Relaxed structures: amorphous Si20Ge5Te45Se30

A learned potential made each cell by melting and quenching, and DFT then relaxed it at 0 K.

A cell of the glass, with its volume free (5 Ge, 30 Se, 20 Si and 45 Te atoms), relaxed in r2SCAN+rVV10:
100
Lattice="15.0744 0 0 0 15.0744 0 0 0 15.0744" pbc="T T T"
Se 1.093 10.472 0.015
Te 0.549 5.88 0.088
Te 5.838 12.189 0.15
Se 9.838 10.335 0.383
Si 1.683 12.595 0.596
Si 10.798 12.367 0.874
Te 12.18 1.963 1.071
Te 8.129 6.188 1.196
Se 9.354 14.105 1.271
Ge 5.766 7.095 1.59
Te 12.966 8.137 1.564
Se 0.059 13.762 1.775
Si 11.141 9.768 2.172
Te 4.814 0.821 2.541
Te 0.962 2.425 2.48
Te 3.294 12.193 2.465
Te 0.173 5.111 2.697
Se 11.966 11.812 2.762
Te 5.933 9.236 2.877
Te 4.26 5.108 2.99
Se 7.828 3.059 3.533
Ge 8.383 5.41 3.643
Si 1.321 13.266 3.626
Si 5.578 2.938 3.655
Se 9.774 8.865 3.767
Te 10.964 5.104 3.893
Te 13.668 8.174 4.235
Te 3.522 8.803 4.602
Si 11.287 7.46 4.746
Se 1.728 15.061 5.003
Te 13.202 1.94 5.225
Ge 4.742 6.571 5.203
Se 0.504 11.835 5.228
Se 4.84 12.55 5.472
Te 7.76 14.975 5.529
Se 4.713 2.146 5.627
Te 7.313 6.772 5.585
Te 10.46 14.369 5.749
Te 0.542 3.23 5.907
Se 8.209 11.09 6.021
Se 11.951 10.889 6.212
Si 6.851 12.868 6.51
Si 0.904 13.632 6.614
Si 10.105 12.121 6.77
Te 11.319 3.043 6.9
Te 14.624 5.532 6.964
Se 10.739 7.322 6.971
Te 2 8.604 7.099
Si 5.401 3.552 7.33
Te 3.759 5.483 7.344
Se 7.655 3.893 7.435
Si 4.192 12.191 7.636
Te 13.887 14.569 7.736
Si 11.622 9.284 7.8
Te 4.14 9.777 8.375
Se 2.383 13.386 8.357
Se 6.103 12.919 8.697
Te 13.869 8.814 8.87
Se 10.11 12.431 9.041
Se 4.974 2.332 9.229
Te 11.102 1.869 9.441
Te 14.107 4.39 9.427
Te 8.739 0.472 9.465
Ge 7.339 2.651 9.47
Se 8.214 9.126 9.503
Si 10.232 10.201 9.505
Te 14.173 13.256 10.175
Se 11.086 6.412 10.564
Te 1.399 4.07 10.748
Te 4.813 6.812 10.686
Te 1.852 1.341 10.87
Si 12.482 8.197 10.902
Te 1.949 10.408 10.927
Te 8.095 4.613 11.041
Te 2.304 7.644 11.483
Se 11.322 10.074 11.519
Si 7.598 9.711 11.635
Se 5.398 10.297 11.733
Te 14.55 0.316 11.852
Se 5.488 14.11 12.025
Se 8.54 11.684 12.364
Se 13.12 3.496 12.526
Ge 12.208 5.673 12.539
Se 13.687 7.54 12.739
Te 15.029 10.761 12.816
Si 6.332 12.108 12.764
Si 5.968 6.806 12.945
Se 7.997 7.936 13.044
Te 9.638 1.601 13.236
Te 6.658 4.401 13.363
Se 2.388 13.728 13.807
Si 11.428 3.169 14.076
Te 12.139 13.333 14.053
Si 4.623 14.123 14.168
Se 10.789 5.345 14.406
Te 2.763 4.33 14.528
Te 4.22 7.524 14.611
Te 1.212 2.067 14.863
Si 10.786 0.193 14.983
Te 5.409 1.306 14.957

A cell of the glass, with its volume free (5 Ge, 30 Se, 20 Si and 45 Te atoms), relaxed in r2SCAN+rVV10:
100
Lattice="15.1288 0 0 0 15.1288 0 0 0 15.1288" pbc="T T T"
Te 5.106 10.61 0.053
Se 1.641 5.022 0.236
Te 5.117 4.092 0.524
Si 3.697 12.653 0.453
Te 8.937 5.559 0.695
Te 1.288 11.812 0.802
Se 12.968 5.698 0.914
Se 11.796 9.338 1.145
Te 8.216 12.799 1.069
Te 14.015 13.852 1.207
Se 2.252 1.43 1.475
Si 2.85 3.638 1.605
Si 0.017 5.699 1.674
Te 11.641 0.332 1.808
Si 4.429 0.796 1.843
Te 5.182 7.014 2.068
Si 13.106 7.708 2.055
Se 0.25 7.951 2.077
Se 4.595 13.706 2.258
Te 4.354 9.668 2.587
Se 8.439 8.271 2.935
Ge 10.677 8.991 3.23
Te 7.962 1.326 3.377
Se 9.45 4.595 3.562
Si 14.266 13.107 3.596
Te 8.579 13.811 3.608
Te 15.023 4.172 3.652
Te 5.323 1.675 4.046
Te 2.619 4.354 4.04
Se 14.185 10.853 4.094
Se 12.231 7.494 4.18
Se 1.181 13.926 4.212
Si 8.413 6.519 4.4
Se 10.218 10.973 4.42
Te 5.921 6.022 4.505
Se 12.437 13.805 4.786
Si 12.318 11.542 5.177
Te 11.117 3.796 5.364
Te 2.965 8.61 5.441
Se 4.532 12.191 5.368
Se 14.563 1.516 6.343
Si 0.749 14.758 6.261
Se 7.478 3.58 6.55
Te 15.017 7.549 6.608
Te 9.224 7.095 6.705
Si 3.95 10.481 6.765
Se 2.876 0.184 6.905
Si 9.483 4.59 7.078
Si 3.759 13.237 7.25
Te 11.746 10.509 7.36
Te 2.408 6.672 7.468
Te 10.872 15.083 7.574
Se 14.721 13.473 7.735
Si 13.388 0.218 7.837
Se 5.891 9.823 7.848
Se 4.313 3.348 7.937
Se 2.452 11.575 8.128
Te 13.193 6.397 8.25
Si 6.48 3.485 8.624
Se 5.518 13.732 8.629
Se 8.534 11.878 9.049
Se 1.076 4.378 9.084
Te 13.873 10.62 9.136
Te 10.729 3.958 9.154
Si 6.235 11.64 9.253
Se 7.277 1.592 9.616
Si 2.918 3.089 9.777
Te 7.05 5.563 9.904
Si 11.359 0.062 10.048
Se 13.424 1.033 9.952
Ge 13.103 8.344 9.988
Te 2.17 0.824 10.398
Si 9.009 2.737 10.563
Te 10.532 8.068 10.976
Te 5.355 8.352 10.974
Se 11.533 13.092 10.985
Si 9.382 12.323 11.131
Si 1.177 4.838 11.375
Te 5.073 11.131 11.447
Se 10.221 1.194 11.686
Se 3.399 4.24 11.713
Te 1.276 10.956 11.897
Te 1.356 7.233 12.081
Ge 14.009 7.977 12.223
Te 8.121 4.359 12.25
Te 14.566 3.468 12.466
Te 9.5 10.278 12.557
Te 7.846 13.435 12.755
Ge 1.495 1.63 12.934
Te 11.851 6.67 13.014
Te 14.732 14.724 12.972
Te 14.01 10.364 13.234
Te 5.383 7.222 13.448
Ge 1.374 12.991 13.522
Se 3.598 13.916 13.685
Te 8.091 7.557 14.127
Te 9.88 14.427 14.643
Te 12.116 2.24 14.94
Te 9.358 2.865 14.889
Te 5.784 1.5 14.953

A cell of the glass, with its volume free (5 Ge, 30 Se, 20 Si and 45 Te atoms), relaxed in r2SCAN+rVV10:
100
Lattice="14.9843 0 0 0 14.9843 0 0 0 14.9843" pbc="T T T"
Te 8.656 1.918 0.144
Se 2.93 1.59 0.171
Te 6.696 10.226 0.624
Se 4.084 12.864 0.606
Si 12.395 5.801 1.149
Se 2.863 9.305 1.125
Te 3.06 5.466 1.216
Se 10.116 5.489 1.2
Se 11.677 11.326 1.622
Se 13.037 7.965 1.673
Si 11.065 9.093 1.657
Te 14.133 0.71 1.807
Si 5.776 12.147 1.979
Se 5.951 2.649 2.123
Si 3.734 2.075 2.292
Te 7.555 13.829 2.511
Te 9.791 1.821 2.789
Se 12.999 4.363 2.815
Te 0.556 11.997 2.867
Si 10.736 4.144 2.958
Se 9.293 8.713 3.063
Te 2.169 3.73 3.28
Si 6.115 0.743 3.406
Ge 3.671 9.269 3.404
Se 3.896 0.171 3.563
Si 14.095 13.923 3.587
Se 4.862 7.217 3.794
Te 5.063 11.329 4.236
Se 11.998 13.326 4.318
Se 1.672 8.827 4.633
Se 9.94 4.604 5.087
Si 0.993 10.966 5.103
Si 10.031 8.556 5.24
Se 12.163 7.72 5.369
Se 14.894 14.973 5.469
Te 7.317 1.424 5.558
Te 5.927 4.372 5.933
Si 12.736 14.552 6.093
Si 11.715 5.605 6.167
Te 13.778 4.158 6.256
Te 4.256 6.733 6.273
Se 11.377 1.352 6.435
Te 10.017 10.827 6.375
Te 2.103 2.949 6.643
Te 8.341 7.223 6.582
Se 14.248 10.728 6.599
Te 2.702 12.068 6.624
Te 14.968 6.422 7.304
Te 5.416 0.451 7.36
Ge 4.511 2.891 7.579
Te 6.162 8.948 7.758
Si 1.044 10.877 8.066
Se 12.468 13.477 8.108
Se 11.12 5.744 8.385
Si 11.215 0.452 8.553
Te 8.832 2.635 8.623
Te 8.946 9.532 8.596
Te 0.808 1.62 8.716
Se 1.687 8.746 8.738
Si 13.177 6.448 9.133
Te 4.953 11.213 9.209
Te 8.885 14.85 9.223
Te 2.694 14.588 9.358
Te 2.832 5.554 9.531
Te 12.663 8.841 9.793
Te 9.958 11.932 10.144
Te 12.429 1.91 10.213
Te 4.709 3.532 10.154
Te 7.122 5.733 10.402
Te 0.826 11.798 10.415
Ge 0.152 9.243 10.525
Te 13.9 14.468 10.633
Se 13.843 5.222 10.91
Ge 8.322 3.494 11.001
Si 5.607 11.041 11.584
Te 9.428 6.784 11.754
Te 2.946 0.13 12.032
Se 10.331 4.387 11.993
Si 2.413 6.023 12.013
Se 7.438 9.689 12.036
Si 8.394 11.798 12.091
Se 6.497 13.078 12.171
Te 7.072 1.665 12.352
Se 1.643 3.984 12.725
Ge 13.11 6.8 12.68
Te 0.795 7.925 12.738
Se 3.73 10.418 12.749
Te 13.037 10.973 12.854
Te 0.236 14.929 13.078
Te 5.518 4.229 13.374
Te 4.308 6.834 13.454
Te 11.145 2.033 13.996
Se 9.47 12.625 13.954
Te 0.015 12.236 14.223
Si 3.226 3.727 14.385
Se 13.618 5.075 14.396
Se 10.109 8.92 14.549
Si 11.018 11.025 14.458
Te 12.354 14.693 14.892
Si 4.326 10.676 14.953

A cell of the glass, with its volume free (5 Ge, 30 Se, 20 Si and 45 Te atoms), relaxed in r2SCAN+rVV10:
100
Lattice="15.0215 0 0 0 15.0215 0 0 0 15.0215" pbc="T T T"
Se 1.614 14.689 0.174
Se 4.993 2.836 0.372
Te 3.122 8.811 0.37
Se 10.51 12.5 0.422
Si 5.664 4.968 0.774
Te 10.927 6.115 1.071
Te 12.6 8.261 1.053
Te 13.347 2.57 1.332
Te 8.637 0.942 1.513
Se 7.002 12.2 1.694
Si 8.913 13.456 1.817
Se 4.883 0.047 2.045
Te 7.764 4.84 2.213
Te 13.982 13.085 2.207
Se 4.236 5.909 2.312
Te 1.224 8.967 2.367
Si 1.266 14.043 2.368
Si 4.287 2.198 2.478
Se 2.059 2.721 2.636
Te 11.028 0.749 2.938
Se 2.73 12.373 2.952
Te 8.608 7.809 3.289
Se 5.04 9.405 3.615
Si 5.764 5.021 3.821
Si 1.484 0.875 3.881
Si 4.135 13.905 3.874
Te 9.809 13.472 4.133
Si 2.888 9.012 4.31
Se 5.306 2.883 4.42
Te 12.897 7.193 4.367
Se 8.85 10.187 4.379
Te 14.019 4.018 4.548
Se 10.035 4.357 4.914
Ge 10.404 6.702 4.9
Se 14.662 1.329 5.17
Te 2.168 6.776 5.208
Te 6.05 12.937 5.178
Te 12.77 10.026 5.263
Se 3.147 0.287 5.382
Si 5.071 10.66 5.534
Te 6.244 6.347 5.931
Si 11.984 3.781 5.993
Te 12.772 13.037 6.025
Si 10.364 9.861 6.068
Se 2.844 10.53 6.071
Te 0.378 13.602 6.202
Se 11.477 1.714 6.913
Si 3.914 6.439 7.004
Se 6.541 9.843 7.098
Te 9.954 7.707 7.247
Te 9.484 11.606 7.668
Te 3.405 4.125 7.787
Se 12.196 4.932 7.992
Te 0.045 7.461 8.145
Te 0.42 1.481 8.317
Ge 11.828 12.43 8.386
Te 0.703 4.255 8.534
Se 8.719 3.29 8.584
Te 0.262 10.316 8.565
Si 11.006 3.113 8.679
Ge 5.141 10.057 9.019
Te 3.71 7.873 9.132
Te 3.774 12.341 9.069
Se 4.392 1.066 9.16
Te 7.751 14.311 9.19
Se 11.461 14.434 9.655
Te 12.849 10.468 9.794
Se 6.436 5.675 10.187
Ge 5.364 14.16 10.229
Si 8.241 4.328 10.544
Te 13.757 7.316 10.548
Se 11.78 2.364 10.713
Si 9.598 13.839 10.845
Te 0.709 1.215 11.128
Se 10.013 5.687 11.169
Ge 3.391 1.489 11.274
Te 6.197 10.513 11.329
Te 0.924 13.21 11.344
Te 1.948 10.289 11.483
Se 9.834 11.723 11.691
Te 8.012 8.375 11.771
Se 7.314 2.941 12.145
Te 3.331 3.969 12.078
Si 5.754 4.62 12.131
Si 11.295 4.074 12.156
Te 0.547 8.05 12.519
Te 4.761 14.764 12.707
Se 9.322 14.991 12.787
Se 13.237 4.888 13.043
Te 13.85 12.516 12.989
Te 11.973 9.143 13.482
Si 9.236 12.841 13.597
Se 5.959 6.168 13.873
Se 10.284 3.207 14.007
Te 9.233 9.069 14.089
Te 2.787 11.18 14.091
Te 6.808 12.202 14.138
Te 12.946 0.832 14.166
Si 12.113 4.25 14.948
Si 14.454 14.055 14.925

A cell of the glass, with its volume free (5 Ge, 30 Se, 20 Si and 45 Te atoms), relaxed in r2SCAN+rVV10:
100
Lattice="15.2033 0 0 0 15.2033 0 0 0 15.2033" pbc="T T T"
Se 2.942 0.148 0.016
Ge 6.091 4.951 0.055
Si 7.867 13.72 0.434
Te 9.949 3.154 0.541
Se 9.899 7.07 0.627
Se 5.763 12.827 0.593
Si 8.046 1.482 0.699
Si 1.645 13.548 0.689
Si 6.481 8.559 0.828
Se 14.721 14.16 0.89
Se 4.447 9.498 1.223
Te 5.931 2.709 1.377
Se 6.849 6.487 1.757
Te 1.071 7.418 1.809
Se 0.321 3.552 1.968
Se 7.857 9.974 2.012
Te 11.734 10.279 2.093
Si 5.861 11.096 2.08
Se 8.559 15.035 2.201
Se 2.279 12.22 2.464
Se 12.865 1.082 2.635
Ge 14.995 15.038 3.237
Te 4.742 0.23 3.331
Te 9.911 3.258 3.324
Te 12.019 5.028 3.341
Ge 1.243 5.317 3.283
Ge 13.765 3.037 3.474
Te 3.438 4.035 3.845
Se 13.782 12.94 3.861
Te 12.856 8.626 3.993
Te 0.373 9.091 3.953
Ge 3.729 13.197 4.081
Se 5.458 11.529 4.271
Te 5.078 6.088 4.592
Te 8.472 5.809 5.348
Te 10.928 0.462 5.439
Se 7.346 2.166 5.488
Te 15.129 5.763 5.517
Si 5.886 0.375 5.586
Te 7.704 8.455 5.64
Te 14.795 3.049 5.869
Si 14.009 12.534 6.047
Se 7.412 13.934 6.118
Te 11.023 5.698 6.437
Si 8.685 0.595 6.528
Te 11.629 11.625 6.492
Te 2.664 13.455 6.483
Te 0.654 10.996 6.731
Se 4.349 9.679 7.223
Si 11.628 14.034 7.24
Te 4.106 0.631 7.297
Te 4.843 5.886 7.398
Se 13.9 14.409 7.427
Si 6.012 8.121 7.492
Te 13.417 8.91 7.902
Si 9.244 0.801 8.83
Te 6.444 3.228 8.817
Te 2.331 3.294 8.906
Te 10.015 6.402 8.969
Te 10.846 9.008 8.957
Se 10.263 13.97 9.113
Se 5.79 12.51 9.169
Te 10.945 2.669 9.333
Se 1.543 7.246 9.323
Si 5.161 10.312 9.254
Te 13.801 5.066 9.513
Se 6.791 8.73 9.57
Si 14.492 7.483 9.711
Te 1.775 13.553 9.871
Si 1.065 5.115 10.1
Te 13.193 1.387 10.242
Te 7.241 0.908 10.314
Si 4.456 3.692 10.286
Si 4.056 12.613 10.636
Te 12.984 12.163 10.69
Se 4.453 5.883 11.005
Se 3.681 10.369 10.996
Te 0.076 10.733 10.954
Se 1.527 0.08 11.746
Te 14.334 8.35 12.067
Se 1.092 4.851 12.395
Se 10.5 7.458 12.398
Se 4.829 13.802 12.39
Te 4.47 2.553 12.547
Te 11.697 4.189 12.748
Si 3.349 4.822 12.723
Te 12.901 1.683 12.992
Te 7.731 4.726 13.222
Te 13.361 13.382 13.191
Si 2.761 14.139 13.303
Te 6.905 8.623 13.573
Te 10.861 14.337 13.668
Si 8.779 6.958 13.826
Se 7.619 0.196 14.05
Se 1.84 12.19 14.044
Se 13.131 5.631 14.374
Si 11.66 7.389 14.406
Te 9.553 12.067 14.811
Te 3.663 5.87 14.951
Te 12.929 9.499 14.958

A cell of the glass, with its volume free (5 Ge, 30 Se, 20 Si and 45 Te atoms), relaxed in r2SCAN+rVV10:
100
Lattice="15.2097 0 0 0 15.2097 0 0 0 15.2097" pbc="T T T"
Ge 7.782 7.04 0.519
Se 10.195 1.172 0.656
Se 3.693 4.839 0.757
Se 3.2 14.667 0.855
Si 14.689 13.291 0.991
Si 5.155 0.519 1.317
Se 12.913 11.876 1.324
Se 5.782 8.33 1.515
Te 7.582 4.307 1.589
Se 6.918 14.328 1.69
Se 14.395 0.145 1.923
Se 1.179 12.023 1.907
Si 14.695 5.89 2.211
Te 2.39 8.255 2.248
Si 5.159 4.048 2.311
Te 12.402 4.962 2.735
Si 2.861 5.811 2.674
Si 2.732 13.478 2.74
Te 14.804 8.335 2.798
Se 4.778 1.932 3.088
Te 11.335 7.428 3.259
Se 4.35 12.004 3.421
Si 12.332 12.523 3.419
Se 1.002 4.716 3.459
Se 10.629 14.068 3.476
Si 6.272 13.252 3.59
Se 7.741 11.494 3.821
Se 4.595 5.328 4.124
Si 14.987 14.883 4.079
Te 8.553 4.537 4.195
Se 11.283 10.758 4.408
Te 9.629 2.01 4.471
Se 2.028 14.753 4.503
Si 9.673 12.371 4.703
Se 14.092 12.907 4.844
Te 14.287 1.672 5.414
Te 6.197 14.862 5.507
Te 1.771 10.35 5.722
Si 11.656 7.309 5.805
Te 7.653 7.792 5.968
Te 3.454 8.104 6.003
Te 13.95 8.262 6.155
Te 11.486 4.928 6.652
Te 8.785 1.578 7.03
Te 9.971 8.803 6.994
Te 12.736 0.039 7.115
Te 9.543 12.803 7.167
Si 7.072 13.207 7.202
Se 5.827 11.295 7.302
Se 0.233 4.771 7.545
Te 7.053 5.803 7.771
Te 1.567 11.356 8.231
Si 13.352 5.466 8.285
Te 11.184 1.889 8.381
Te 2.918 13.753 8.424
Te 3.096 7 8.461
Te 13.528 7.91 8.871
Si 5.03 12.571 9.053
Se 6.678 14.174 9.241
Te 14.064 13.295 9.543
Te 5.61 7.225 9.622
Si 0.207 3.931 9.657
Se 0.989 1.809 9.905
Se 13.201 4.144 10.172
Te 9.07 3.916 10.592
Te 14.439 10.822 10.856
Te 4.878 10.854 10.876
Te 12.033 14.382 11.043
Se 1.59 5.037 11.153
Se 4.48 2.461 11.339
Te 9.674 7.816 11.385
Si 2.229 2.874 11.52
Se 13.565 7.221 12.045
Te 11.859 10.959 11.961
Te 9.182 1.606 12.08
Te 8.514 11.127 12.283
Se 3.42 14.204 12.436
Te 1.91 9.674 12.471
Ge 8.951 5.584 12.588
Si 11.753 8.497 12.613
Ge 5.045 12.519 12.887
Si 4.025 1.094 13.135
Te 4.112 7.997 13.132
Te 7.429 13.546 13.078
Ge 12.954 14.844 13.444
Te 6.592 5.717 13.644
Te 13.356 2.163 13.737
Te 1.815 2.046 13.857
Se 14.925 13.532 13.949
Ge 10.776 2.511 13.96
Si 14.04 7.64 14.237
Te 10.718 5.053 14.442
Se 5.813 1.481 14.545
Te 0.22 9.677 14.612
Te 10.622 14.248 14.559
Si 5.445 9.45 14.749
Te 7.955 9.906 14.696
Se 11.893 8.249 14.919
Te 15.181 5.514 14.971
Se 4.388 11.472 14.959
